Relaxed structures: P42/nmc HgI2(001) on F-43m CdTe(110)

3 cells of HgI2(001) on 2 of CdTe(110), with [100] along [1-10]; the film is strained by +4.8% and −1.2% in the plane and −2.5% along its normal. The learned potential PET-MAD placed the film on the substrate, for up to three pairs of terminations. DFT then relaxed up to 6 Å on each side of the interface, with the rest of the substrate held and the rest of the film rigid, and the same atoms of each slab alone.

The interface (20 Cd, 12 Hg, 24 I and 20 Te atoms), relaxed in r2SCAN+rVV10:
76
Lattice="4.6152 0 0 0 13.0538 0 0 0 60.48" pbc="T T F"
Te 4.613 5.041 7.434
Te 4.613 11.568 7.434
Cd 2.304 3.733 8.241
Cd 2.304 10.26 8.241
Cd 4.614 6.459 9.854
Cd 4.614 12.986 9.854
Te 2.305 1.579 9.983
Te 2.305 8.106 9.983
Cd 2.308 3.264 12.245
Te 0 4.895 12.245
Cd 2.308 9.79 12.245
Te 0 11.422 12.245
Cd 0 0 14.553
Te 2.308 1.632 14.553
Cd 0 6.527 14.553
Te 2.308 8.159 14.553
Cd 2.308 3.264 16.86
Te 0 4.895 16.86
Cd 2.308 9.79 16.86
Te 0 11.422 16.86
Cd 0 0 19.168
Te 2.308 1.632 19.168
Cd 0 6.527 19.168
Te 2.308 8.159 19.168
Cd 2.308 3.264 21.475
Te 0 4.895 21.475
Cd 2.308 9.79 21.475
Te 0 11.422 21.475
Cd 0 0 23.783
Te 2.308 1.632 23.783
Cd 0 6.527 23.783
Te 2.308 8.159 23.783
Te 0 4.851 26.042
Cd 2.307 3.221 26.129
Te 4.613 11.376 26.076
Cd 2.306 9.707 26.18
Cd 4.61 0.477 27.827
Cd 4.613 6.837 27.975
Te 2.302 1.834 28.55
Te 2.306 8.241 28.573
I 4.61 4.994 30.922
I 4.601 9.476 31.373
I 4.598 0.616 31.492
Hg 2.296 5.119 32.635
Hg 2.288 9.528 32.989
Hg 2.283 0.647 33.138
I 2.31 3.046 34.599
I 2.314 7.155 34.575
I 2.313 11.559 34.937
I 0.001 0.713 37.396
I 0.001 5.064 37.396
I 0.001 9.415 37.396
Hg 4.61 2.888 39.197
Hg 4.61 7.239 39.197
Hg 4.61 11.59 39.197
I 2.305 2.889 40.854
I 2.305 7.24 40.854
I 2.305 11.591 40.854
I 4.613 0.714 43.534
I 4.613 5.065 43.534
I 4.613 9.416 43.534
Hg 2.304 0.71 45.19
Hg 2.304 5.061 45.19
Hg 2.304 9.413 45.19
I 2.304 2.886 46.991
I 2.304 7.237 46.991
I 2.304 11.588 46.991
I 0.006 0.714 49.617
I 0.006 5.065 49.617
I 0.006 9.416 49.617
Hg 0.001 2.889 51.418
Hg 0.001 7.24 51.418
Hg 0.001 11.591 51.418
I 2.314 2.906 53.063
I 2.314 7.257 53.063
I 2.314 11.608 53.063

The strained slab of P42/nmc HgI2(001) alone (12 Hg and 24 I atoms), relaxed in r2SCAN+rVV10:
36
Lattice="4.6152 0 0 0 13.0538 0 0 0 35.84" pbc="T T F"
I 0.004 0.698 7.052
I 4.613 5.05 7.054
I 4.609 9.406 7.055
Hg 2.307 0.718 8.703
Hg 2.3 5.065 8.707
Hg 2.295 9.418 8.706
I 2.313 2.887 10.505
I 2.312 7.239 10.504
I 2.314 11.59 10.504
I 4.609 0.711 13.121
I 4.609 5.062 13.121
I 4.609 9.413 13.121
Hg 4.603 2.886 14.922
Hg 4.603 7.237 14.922
Hg 4.603 11.588 14.922
I 2.297 2.887 16.579
I 2.297 7.238 16.579
I 2.297 11.589 16.579
I 4.606 0.712 19.259
I 4.606 5.063 19.259
I 4.606 9.414 19.259
Hg 2.297 0.708 20.915
Hg 2.297 5.059 20.915
Hg 2.297 9.411 20.915
I 2.296 2.884 22.716
I 2.296 7.235 22.716
I 2.296 11.586 22.716
I 4.614 0.712 25.342
I 4.614 5.063 25.342
I 4.614 9.414 25.342
Hg 4.609 2.887 27.143
Hg 4.609 7.238 27.143
Hg 4.609 11.589 27.143
I 2.306 2.904 28.788
I 2.306 7.255 28.788
I 2.306 11.607 28.788
